Relaxed surfaces of Mo2GaB2 (P4/mbm)

Miller indices refer to the conventional cell with roughly a = 5.9 Å, c = 3.2 Å. A slab's termination, or an adsorbate's site, needn't be the most stable one. Unless it was free, the lattice is the bulk crystal's, which may come from another functional.

A (201) slab (16 B, 8 Ga and 16 Mo atoms), relaxed in r2SCAN:
40
Lattice="5.8641 0 0 0 8.6455 0 0 0 21.9873" pbc="T T F"
Ga 0.072 3.669 7.399
B 3.639 3.897 7.435
Ga 2.86 7.991 7.399
B 5.158 8.22 7.435
Mo 4.117 1.695 7.586
Mo 4.679 6.017 7.586
Mo 0.863 1.09 8.102
B 2.278 3.081 8.115
Mo 2.069 5.413 8.102
B 0.654 7.404 8.115
B 5.167 1.95 9.519
B 3.629 6.273 9.519
Mo 3.986 3.952 9.667
Mo 4.81 8.275 9.667
Ga 2.911 1.515 9.88
Ga 0.021 5.837 9.88
Mo 1.02 3.383 10.212
Mo 1.912 7.705 10.212
B 0.614 1.062 10.367
B 2.318 5.385 10.367
B 5.25 4.296 11.62
B 3.546 8.619 11.62
Mo 4.844 1.976 11.775
Mo 3.953 6.298 11.775
Ga 2.953 3.844 12.107
Ga 5.844 8.166 12.107
Mo 1.878 1.406 12.32
Mo 1.054 5.729 12.32
B 0.697 3.408 12.468
B 2.235 7.731 12.468
B 3.586 2.277 13.873
Mo 5.001 4.268 13.886
B 5.21 6.6 13.873
Mo 3.795 8.591 13.886
Mo 1.747 3.664 14.402
Mo 1.185 7.986 14.402
B 2.226 1.461 14.552
Ga 5.792 1.69 14.588
B 0.707 5.784 14.552
Ga 3.004 6.012 14.588

A (201) slab with C added as an adsorbate (32 B, 1 C, 16 Ga and 32 Mo atoms), relaxed in r2SCAN with the first 40 atoms held:
81
Lattice="5.8641 8.6455 0 -5.8641 8.6455 0 0 0 21.9873" pbc="T T F"
Ga 0.072 3.669 6.149
Ga -3.004 7.991 6.149
Ga 2.86 7.991 6.149
Ga 0.072 12.314 6.149
B -2.226 3.897 6.185
B -0.707 8.22 6.185
B 5.158 8.22 6.185
B -2.226 12.542 6.185
Mo -1.185 6.017 6.336
Mo -1.747 10.34 6.336
Mo 4.117 10.34 6.336
Mo -1.185 14.663 6.336
Mo 2.069 5.413 6.852
B 0.654 7.404 6.865
Mo -5.001 9.736 6.852
Mo 0.863 9.736 6.852
B -3.586 11.727 6.865
B 2.278 11.727 6.865
Mo 2.069 14.058 6.852
B 0.654 16.049 6.865
B -0.697 1.95 8.269
B -2.235 6.273 8.269
B 3.629 6.273 8.269
B -0.697 10.595 8.269
Mo -1.878 3.952 8.417
Mo -1.054 8.275 8.417
Mo 4.81 8.275 8.417
Mo -1.878 12.597 8.417
Ga 0.021 5.837 8.63
Ga -2.953 10.16 8.63
Ga 2.911 10.16 8.63
Ga 0.021 14.483 8.63
Mo 1.02 3.383 8.962
Mo -3.953 7.705 8.962
Mo 1.912 7.705 8.962
Mo 1.02 12.028 8.962
B 0.614 1.062 9.117
B -3.546 5.385 9.117
B 2.318 5.385 9.117
B 0.614 9.708 9.117
B -0.622 4.289 10.371
B -2.314 8.615 10.376
B 3.527 8.618 10.367
B -0.611 12.953 10.359
Mo -1.021 1.96 10.527
Mo -1.909 6.29 10.52
Mo 3.948 6.298 10.516
Mo -1.033 10.625 10.52
Ga -0.032 8.163 10.817
Ga -2.927 12.491 10.845
Ga 0.005 16.798 10.826
Ga 2.943 12.479 10.855
Mo 1.039 5.737 11.062
Mo 1.875 10.032 11.122
Mo -3.984 10.051 11.069
Mo 1.056 14.37 11.065
B 0.692 3.413 11.214
B -3.617 7.724 11.222
B 0.68 12.047 11.231
B 2.271 7.719 11.286
B 3.557 10.985 12.532
Mo -0.873 4.266 12.638
Mo -2.06 8.592 12.644
B -2.3 10.926 12.622
Mo -0.906 12.953 12.608
B -0.633 15.256 12.63
B -0.703 6.573 12.722
Mo 3.899 8.589 12.691
Mo -4.677 7.995 13.143
Mo 1.734 3.681 13.15
Ga 2.958 5.999 13.182
Mo 1.113 8.031 13.168
Mo 1.731 12.316 13.167
Ga -0.049 1.71 13.35
B 0.701 5.785 13.305
Ga -2.871 6.01 13.346
B -3.644 10.102 13.307
Ga -0.162 10.426 13.312
B 0.7 14.41 13.3
B 2.329 10.177 13.506
C 2.577 8.833 14.203

A (201) slab with O added as an adsorbate (32 B, 16 Ga, 32 Mo and 1 O atoms), relaxed in r2SCAN with the first 40 atoms held:
81
Lattice="5.8641 8.6455 0 -5.8641 8.6455 0 0 0 21.9873" pbc="T T F"
Ga 0.072 3.669 6.149
Ga -3.004 7.991 6.149
Ga 2.86 7.991 6.149
Ga 0.072 12.314 6.149
B -2.226 3.897 6.185
B -0.707 8.22 6.185
B 5.158 8.22 6.185
B -2.226 12.542 6.185
Mo -1.185 6.017 6.336
Mo -1.747 10.34 6.336
Mo 4.117 10.34 6.336
Mo -1.185 14.663 6.336
Mo 2.069 5.413 6.852
B 0.654 7.404 6.865
Mo -5.001 9.736 6.852
Mo 0.863 9.736 6.852
B -3.586 11.727 6.865
B 2.278 11.727 6.865
Mo 2.069 14.058 6.852
B 0.654 16.049 6.865
B -0.697 1.95 8.269
B -2.235 6.273 8.269
B 3.629 6.273 8.269
B -0.697 10.595 8.269
Mo -1.878 3.952 8.417
Mo -1.054 8.275 8.417
Mo 4.81 8.275 8.417
Mo -1.878 12.597 8.417
Ga 0.021 5.837 8.63
Ga -2.953 10.16 8.63
Ga 2.911 10.16 8.63
Ga 0.021 14.483 8.63
Mo 1.02 3.383 8.962
Mo -3.953 7.705 8.962
Mo 1.912 7.705 8.962
Mo 1.02 12.028 8.962
B 0.614 1.062 9.117
B -3.546 5.385 9.117
B 2.318 5.385 9.117
B 0.614 9.708 9.117
B -0.598 4.298 10.384
B -2.309 8.612 10.369
B 3.546 8.625 10.36
B -0.617 12.942 10.37
Mo -1.016 1.975 10.518
Mo -1.909 6.283 10.526
Mo 3.954 6.301 10.527
Mo -1.012 10.617 10.517
Ga -2.906 12.48 10.841
Ga 2.947 12.481 10.844
Ga -0.011 16.81 10.849
Ga -0.015 8.157 10.853
Mo 1.072 5.716 11.127
Mo -3.981 10.052 11.066
Mo 1.876 10.056 11.06
Mo 1.054 14.373 11.069
B 0.682 3.39 11.249
B -3.628 7.732 11.211
B 2.247 7.73 11.233
B 0.693 12.052 11.214
B -0.657 6.653 12.507
Mo -2.073 8.591 12.634
Mo 3.834 8.627 12.605
B -2.259 10.91 12.623
B 3.584 10.948 12.608
Mo -0.867 12.918 12.633
B -0.637 15.257 12.617
Mo -0.893 4.255 12.661
Mo 1.73 12.306 13.145
Ga -0.047 1.664 13.248
Mo 1.78 3.655 13.159
Mo -4.657 7.983 13.152
Mo 1.184 8.014 13.165
Ga -2.862 6.004 13.337
Ga 3.062 6.084 13.298
B -3.638 10.119 13.286
B 2.246 10.096 13.286
Ga -0.092 10.346 13.348
B 0.706 14.421 13.302
B 0.596 5.947 13.545
O 0.419 4.803 14.291

A (201) slab (32 B, 16 Ga and 32 Mo atoms), relaxed in r2SCAN with the first 40 atoms held:
80
Lattice="5.8641 8.6455 0 -5.8641 8.6455 0 0 0 21.9873" pbc="T T F"
Ga 0.072 3.669 6.149
Ga -3.004 7.991 6.149
Ga 2.86 7.991 6.149
Ga 0.072 12.314 6.149
B -2.226 3.897 6.185
B -0.707 8.22 6.185
B 5.158 8.22 6.185
B -2.226 12.542 6.185
Mo -1.185 6.017 6.336
Mo -1.747 10.34 6.336
Mo 4.117 10.34 6.336
Mo -1.185 14.663 6.336
Mo 2.069 5.413 6.852
B 0.654 7.404 6.865
Mo -5.001 9.736 6.852
Mo 0.863 9.736 6.852
B -3.586 11.727 6.865
B 2.278 11.727 6.865
Mo 2.069 14.058 6.852
B 0.654 16.049 6.865
B -0.697 1.95 8.269
B -2.235 6.273 8.269
B 3.629 6.273 8.269
B -0.697 10.595 8.269
Mo -1.878 3.952 8.417
Mo -1.054 8.275 8.417
Mo 4.81 8.275 8.417
Mo -1.878 12.597 8.417
Ga 0.021 5.837 8.63
Ga -2.953 10.16 8.63
Ga 2.911 10.16 8.63
Ga 0.021 14.483 8.63
Mo 1.02 3.383 8.962
Mo -3.953 7.705 8.962
Mo 1.912 7.705 8.962
Mo 1.02 12.028 8.962
B 0.614 1.062 9.117
B -3.546 5.385 9.117
B 2.318 5.385 9.117
B 0.614 9.708 9.117
B -0.614 4.293 10.371
B -2.318 8.619 10.37
B 3.545 8.618 10.368
B -0.613 12.942 10.37
Mo -1.021 1.974 10.524
Mo -1.91 6.3 10.526
Mo 3.953 6.298 10.525
Mo -1.022 10.623 10.524
Ga -0.02 8.167 10.86
Ga -2.912 12.49 10.86
Ga 2.953 12.488 10.857
Ga -0.02 16.811 10.858
Mo 1.054 5.727 11.072
Mo -3.985 10.052 11.071
Mo 1.877 10.051 11.071
Mo 1.055 14.374 11.069
B 0.695 3.404 11.218
B -3.63 7.73 11.217
B 2.237 7.73 11.218
B 0.697 12.053 11.218
Mo -0.865 4.268 12.634
B -0.655 6.6 12.625
Mo -2.071 8.59 12.636
Mo 3.796 8.591 12.634
B -2.275 10.921 12.63
B 3.587 10.922 12.621
Mo -0.862 12.914 12.637
B -0.657 15.245 12.625
Mo 1.745 3.664 13.154
Mo -4.678 7.986 13.153
Mo 1.187 7.983 13.155
Mo 1.747 12.307 13.152
Ga -0.072 1.69 13.337
B 0.705 5.783 13.301
Ga -2.86 6.012 13.336
Ga 3.008 6.012 13.339
B -3.639 10.106 13.303
B 2.226 10.106 13.301
Ga -0.077 10.334 13.338
B 0.706 14.429 13.3
